Relaxed surfaces of La8SiTe4S3 (R-3m)

Miller indices refer to the conventional cell with roughly a = 8.7 Å, c = 22.3 Å. A slab's termination, or an adsorbate's site, needn't be the most stable one. Unless it was free, the lattice is the bulk crystal's, which may come from another functional.

A (01-12) slab (16 La, 6 S, 2 Si and 8 Te atoms), relaxed in RPBE with the first 18 atoms held:
32
Lattice="8.7702 0 0 0 9.0304 0 0 0 25.3757" pbc="T T F"
Te 2.213 7.177 6.497
Te 6.557 7.177 6.497
S 2.194 2.686 6.677
S 6.576 2.686 6.677
La 0 4.7 6.807
La 4.385 4.684 6.802
La 0 0.606 6.959
La 4.385 0.647 7.027
La 2.189 2.553 9.728
La 6.582 2.553 9.728
Si 0 0.513 9.872
S 4.385 0.513 9.872
Te 0 5.028 9.872
Te 4.385 5.028 9.872
La 2.189 7.503 10.017
La 6.582 7.503 10.017
La 0 0.428 12.867
La 4.385 0.408 12.859
Te 2.188 2.903 12.972
Te 6.582 2.903 12.972
S 2.2 7.438 12.971
S 6.57 7.438 12.971
La 0 5.434 13.09
La 4.385 5.396 13.116
La 2.179 7.334 15.848
La 6.591 7.334 15.848
La 2.217 3.23 16.087
La 6.553 3.23 16.087
S 0 5.253 16.099
Si 4.385 5.263 16.158
Te 4.385 0.727 16.289
Te 0 0.758 16.434

A (01-12) slab (16 La, 6 S, 2 Si and 8 Te atoms), relaxed in RPBE with the first 18 atoms held:
32
Lattice="8.7702 0 0 0 9.0304 0 0 0 25.3757" pbc="T T F"
Te 0 0.752 6.419
Te 4.385 0.718 6.567
La 2.218 3.22 6.74
La 6.552 3.22 6.74
S 0 5.244 6.705
Si 4.385 5.256 6.67
La 2.179 7.323 6.981
La 6.591 7.323 6.981
La 0 5.39 9.701
La 4.385 5.37 9.709
Te 2.193 2.899 9.859
Te 6.578 2.899 9.859
S 2.193 7.414 9.859
S 6.578 7.414 9.859
La 0 0.428 10.009
La 4.385 0.408 10.017
La 2.189 7.503 12.859
La 6.582 7.503 12.859
Te 0 5.028 12.923
Te 4.385 5.04 12.946
Si 0 0.504 12.99
S 4.385 0.488 12.956
La 2.203 2.543 13.113
La 6.567 2.543 13.113
La 4.385 0.648 15.805
La 0 0.61 15.896
La 0 4.71 16
La 4.385 4.683 16.022
S 2.192 2.694 16.16
S 6.578 2.694 16.16
Te 2.214 7.18 16.352
Te 6.556 7.18 16.352

A (01-12) slab with N added as an adsorbate (16 La, 1 N, 6 S, 2 Si and 8 Te atoms), relaxed in RPBE with the first 18 atoms held:
33
Lattice="8.7702 0 0 0 9.0304 0 0 0 25.3757" pbc="T T F"
Te 2.213 7.177 6.497
Te 6.557 7.177 6.497
S 2.194 2.686 6.677
S 6.576 2.686 6.677
La 0 4.7 6.807
La 4.385 4.684 6.802
La 0 0.606 6.959
La 4.385 0.647 7.027
La 2.189 2.553 9.728
La 6.582 2.553 9.728
Si 0 0.513 9.872
S 4.385 0.513 9.872
Te 0 5.028 9.872
Te 4.385 5.028 9.872
La 2.189 7.503 10.017
La 6.582 7.503 10.017
La 0 0.428 12.867
La 4.385 0.408 12.859
Te 2.202 2.902 13.034
Te 6.568 2.902 13.034
S 2.186 7.422 12.959
S 6.584 7.421 12.959
La 0 5.404 13.082
La 4.385 5.408 13.065
La 2.113 7.409 15.828
La 6.657 7.409 15.828
S 0 5.295 16.091
Te 4.385 0.605 16.179
Si 4.385 5.53 16.248
La 2.37 3.267 16.278
La 6.401 3.267 16.278
Te 0 0.811 16.52
N 4.385 3.898 17.007

A (01-12) slab with N added as an adsorbate (16 La, 1 N, 6 S, 2 Si and 8 Te atoms), relaxed in RPBE with the first 18 atoms held:
33
Lattice="8.7702 0 0 0 9.0304 0 0 0 25.3757" pbc="T T F"
Te 0 0.752 6.419
Te 4.385 0.718 6.567
La 2.218 3.22 6.74
La 6.552 3.22 6.74
S 0 5.244 6.705
Si 4.385 5.256 6.67
La 2.179 7.323 6.981
La 6.591 7.323 6.981
La 0 5.39 9.701
La 4.385 5.37 9.709
Te 2.193 2.899 9.859
Te 6.578 2.899 9.859
S 2.193 7.414 9.859
S 6.578 7.414 9.859
La 0 0.428 10.009
La 4.385 0.408 10.017
La 2.189 7.503 12.859
La 6.582 7.503 12.859
Te 0 5.041 12.913
Si 0 0.522 13.001
S 4.385 0.518 13.067
La 2.224 2.559 13.055
La 6.547 2.559 13.055
Te 4.385 5.055 13.149
La 0 0.586 15.895
S 1.909 2.789 15.906
S 6.862 2.788 15.906
La 0 4.927 16
Te 2.209 7.256 16.465
Te 6.562 7.257 16.466
La 4.386 0.955 16.623
La 4.386 4.511 16.722
N 4.386 2.692 17.766

A (01-12) slab with N added as an adsorbate (16 La, 1 N, 6 S, 2 Si and 8 Te atoms), relaxed in RPBE with the first 18 atoms held:
33
Lattice="8.7702 0 0 0 9.0304 0 0 0 25.3757" pbc="T T F"
Te 2.213 7.177 6.497
Te 6.557 7.177 6.497
S 2.194 2.686 6.677
S 6.576 2.686 6.677
La 0 4.7 6.807
La 4.385 4.684 6.802
La 0 0.606 6.959
La 4.385 0.647 7.027
La 2.189 2.553 9.728
La 6.582 2.553 9.728
Si 0 0.513 9.872
S 4.385 0.513 9.872
Te 0 5.028 9.872
Te 4.385 5.028 9.872
La 2.189 7.503 10.017
La 6.582 7.503 10.017
La 0 0.428 12.867
La 4.385 0.408 12.859
Te 2.2 2.867 12.981
Te 6.57 2.868 12.981
S 2.162 7.425 12.974
S 6.608 7.425 12.974
La 0 5.375 13.071
La 4.385 5.355 13.242
N 4.385 6.568 15.279
La 2.271 7.214 15.914
La 6.5 7.214 15.914
La 2.142 3.093 16.098
La 6.628 3.093 16.098
S 0 5.159 16.056
Si 4.386 5.048 16.322
Te 0 0.623 16.424
Te 4.385 0.771 16.457

A (01-12) slab (16 La, 6 S, 2 Si and 8 Te atoms), relaxed in r2SCAN+rVV10 with the first 16 atoms held:
32
Lattice="8.6651 0 0 0 8.9255 0 0 0 25.2544" pbc="T T F"
La 0 8.846 10.928
La 4.333 8.83 10.916
Te 2.166 2.36 11.068
Te 6.499 2.36 11.068
S 2.166 6.822 11.068
S 6.499 6.822 11.068
La 0 4.815 11.22
La 4.333 4.799 11.208
La 2.166 6.744 14.035
La 6.499 6.744 14.035
Te 0 0.257 14.175
Te 4.333 0.257 14.175
S 0 4.719 14.175
Si 4.333 4.719 14.175
La 2.166 2.695 14.316
La 6.499 2.695 14.316
Te 4.333 4.485 7.692
Te 0 4.517 7.835
Si 0 0.034 7.919
S 4.333 0.049 7.954
La 2.146 2.054 7.972
La 6.519 2.054 7.972
La 2.186 6.911 8.214
La 6.479 6.911 8.214
La 0 4.585 16.998
La 4.333 4.626 17.067
La 0 0.594 17.222
La 4.333 0.573 17.217
S 2.169 2.569 17.332
S 6.496 2.569 17.332
Te 2.145 7.056 17.484
Te 6.52 7.056 17.484
